Relaxed structures: F-43m ZnTe(110) on P21/m ZrSe3(001)

3 cells of ZnTe(110) on 4 of ZrSe3(001), with [1-1-2] along [010]; the film is strained by +2.8% and +0.9% in the plane and −1.0% along its normal. The learned potential PET-MAD placed the film on the substrate, for up to three pairs of terminations. DFT then relaxed up to 6 Å on each side of the interface, with the rest of the substrate held and the rest of the film rigid, and the same atoms of each slab alone.

The interface (72 Se, 27 Te, 27 Zn and 24 Zr atoms), relaxed in r2SCAN+rVV10:
150
Lattice="7.522 0 0 0 10.8353 0 0 0 60.48" pbc="T T F"
Se 0.933 2.155 7.324
Se 4.694 2.155 7.324
Se 0.942 5.233 7.299
Se 4.703 5.233 7.299
Se 0.933 7.573 7.324
Se 4.694 7.573 7.324
Se 0.942 10.65 7.299
Se 4.703 10.65 7.299
Zr 2.818 0.978 8.944
Zr 6.579 0.978 8.944
Zr 2.818 6.396 8.944
Zr 6.579 6.396 8.944
Se 2.821 3.69 9.931
Se 6.582 3.69 9.931
Se 2.821 9.107 9.931
Se 6.582 9.107 9.931
Se 0.939 0.977 10.926
Se 4.7 0.977 10.926
Se 0.939 6.395 10.926
Se 4.7 6.395 10.926
Zr 0.94 3.688 11.913
Zr 4.701 3.688 11.913
Zr 0.94 9.106 11.913
Zr 4.701 9.106 11.913
Se 2.821 2.49 13.517
Se 6.582 2.49 13.517
Se 2.821 7.908 13.517
Se 6.582 7.908 13.517
Se 2.821 4.844 13.574
Se 6.582 4.844 13.574
Se 2.821 10.261 13.574
Se 6.582 10.261 13.574
Se 0.94 1.056 16.754
Se 4.701 1.056 16.754
Se 0.94 3.41 16.811
Se 4.701 3.41 16.811
Se 0.94 6.474 16.754
Se 4.701 6.474 16.754
Se 0.94 8.828 16.811
Se 4.701 8.828 16.811
Zr 2.821 2.211 18.415
Zr 6.582 2.211 18.415
Zr 2.821 7.629 18.415
Zr 6.582 7.629 18.415
Se 2.821 4.924 19.388
Se 6.582 4.924 19.388
Se 2.821 10.342 19.388
Se 6.582 10.342 19.388
Se 0.94 2.209 20.404
Se 4.701 2.209 20.404
Se 0.94 7.627 20.404
Se 4.701 7.627 20.404
Zr 0.94 4.922 21.377
Zr 4.701 4.922 21.377
Zr 0.94 10.34 21.377
Zr 4.701 10.34 21.377
Se 2.821 0.66 23.038
Se 6.582 0.66 23.038
Se 2.821 3.724 22.981
Se 6.582 3.724 22.981
Se 2.821 6.078 23.038
Se 6.582 6.078 23.038
Se 2.821 9.141 22.981
Se 6.582 9.141 22.981
Se 0.94 2.29 26.218
Se 4.701 2.29 26.218
Se 0.94 7.708 26.218
Se 4.701 7.708 26.218
Se 0.94 4.644 26.275
Se 4.701 4.644 26.275
Se 0.94 10.062 26.275
Se 4.701 10.062 26.275
Zr 2.821 3.445 27.879
Zr 6.582 3.445 27.879
Zr 2.821 8.863 27.879
Zr 6.582 8.863 27.879
Se 2.82 0.727 28.843
Se 6.585 0.75 28.84
Se 2.822 6.15 28.858
Se 6.582 6.162 28.859
Se 0.937 3.445 29.868
Se 4.706 3.447 29.867
Se 0.945 8.861 29.867
Se 4.697 8.86 29.867
Zr 0.939 0.738 30.832
Zr 4.704 0.736 30.823
Zr 0.943 6.153 30.848
Zr 4.701 6.157 30.851
Se 2.839 1.984 32.338
Se 6.567 10.32 32.323
Se 6.579 4.925 32.427
Se 2.822 7.385 32.419
Se 2.819 5.035 32.546
Se 6.593 1.823 32.583
Se 6.592 7.278 32.551
Se 2.809 10.481 32.592
Te 2.148 2.663 35.882
Te 4.684 6.257 35.873
Te 7.206 9.859 35.901
Zn 1.932 0.155 36.522
Zn 4.407 3.763 36.537
Zn 6.931 7.36 36.541
Zn 1.016 3.49 38.096
Zn 3.536 7.104 38.074
Zn 6.047 10.715 38.091
Te 6.042 2.562 38.156
Te 1.042 6.171 38.163
Te 3.551 9.789 38.154
Te 2.265 2.577 40.263
Zn 4.763 3.509 40.283
Te 4.772 6.193 40.257
Zn 7.272 7.119 40.283
Te 7.285 9.802 40.265
Zn 2.261 10.729 40.279
Te 6.038 2.572 42.397
Zn 1.008 3.504 42.397
Te 1.023 6.184 42.397
Zn 3.515 7.116 42.397
Te 3.53 9.796 42.397
Zn 6.023 10.728 42.397
Te 2.277 2.572 44.526
Zn 4.769 3.504 44.527
Te 4.784 6.184 44.526
Zn 7.276 7.116 44.527
Te 7.292 9.796 44.526
Zn 2.262 10.728 44.527
Te 6.038 2.572 46.655
Zn 1.008 3.504 46.656
Te 1.023 6.184 46.655
Zn 3.515 7.116 46.656
Te 3.53 9.796 46.655
Zn 6.023 10.728 46.656
Te 2.265 2.578 48.793
Zn 4.76 3.51 48.76
Te 4.772 6.19 48.793
Zn 7.267 7.122 48.76
Te 7.28 9.802 48.793
Zn 2.253 10.733 48.76
Te 6.043 2.571 50.889
Te 1.028 6.183 50.889
Te 3.536 9.795 50.889
Zn 1.014 3.503 50.968
Zn 3.521 7.115 50.968
Zn 6.028 10.727 50.968
Zn 1.883 0.177 52.478
Zn 4.39 3.789 52.478
Zn 6.897 7.4 52.478
Te 2.158 2.666 53.185
Te 4.665 6.278 53.185
Te 7.173 9.89 53.185

The strained slab of F-43m ZnTe(110) alone (27 Te and 27 Zn atoms), relaxed in r2SCAN+rVV10:
54
Lattice="7.522 0 0 0 10.8353 0 0 0 30.72" pbc="T T F"
Te 2.169 2.662 6.704
Te 4.674 6.274 6.701
Te 7.182 9.885 6.706
Zn 1.888 0.176 7.41
Zn 4.398 3.787 7.409
Zn 6.904 7.399 7.41
Zn 1.023 3.501 8.92
Zn 3.528 7.114 8.92
Zn 6.036 10.724 8.921
Te 6.053 2.568 8.998
Te 1.038 6.18 8.998
Te 3.544 9.793 9
Te 2.272 2.575 11.094
Zn 4.766 3.507 11.126
Te 4.778 6.188 11.092
Zn 7.274 7.118 11.127
Te 7.287 9.799 11.093
Zn 2.26 10.73 11.127
Te 6.047 2.569 13.23
Zn 1.017 3.501 13.231
Te 1.032 6.181 13.23
Zn 3.524 7.112 13.231
Te 3.54 9.792 13.23
Zn 6.032 10.724 13.231
Te 2.286 2.569 15.36
Zn 4.778 3.501 15.36
Te 4.793 6.181 15.36
Zn 7.285 7.112 15.36
Te 7.301 9.792 15.36
Zn 2.271 10.724 15.36
Te 6.047 2.569 17.489
Zn 1.017 3.501 17.49
Te 1.032 6.181 17.489
Zn 3.524 7.112 17.49
Te 3.54 9.792 17.489
Zn 6.032 10.724 17.49
Te 2.274 2.575 19.627
Zn 4.769 3.506 19.593
Te 4.781 6.187 19.627
Zn 7.277 7.118 19.593
Te 7.289 9.798 19.627
Zn 2.262 10.73 19.593
Te 6.052 2.568 21.723
Te 1.037 6.179 21.723
Te 3.545 9.791 21.723
Zn 1.023 3.5 21.802
Zn 3.53 7.112 21.802
Zn 6.037 10.723 21.802
Zn 1.892 0.173 23.311
Zn 4.399 3.785 23.311
Zn 6.906 7.397 23.311
Te 2.167 2.663 24.019
Te 4.674 6.274 24.019
Te 7.182 9.886 24.019
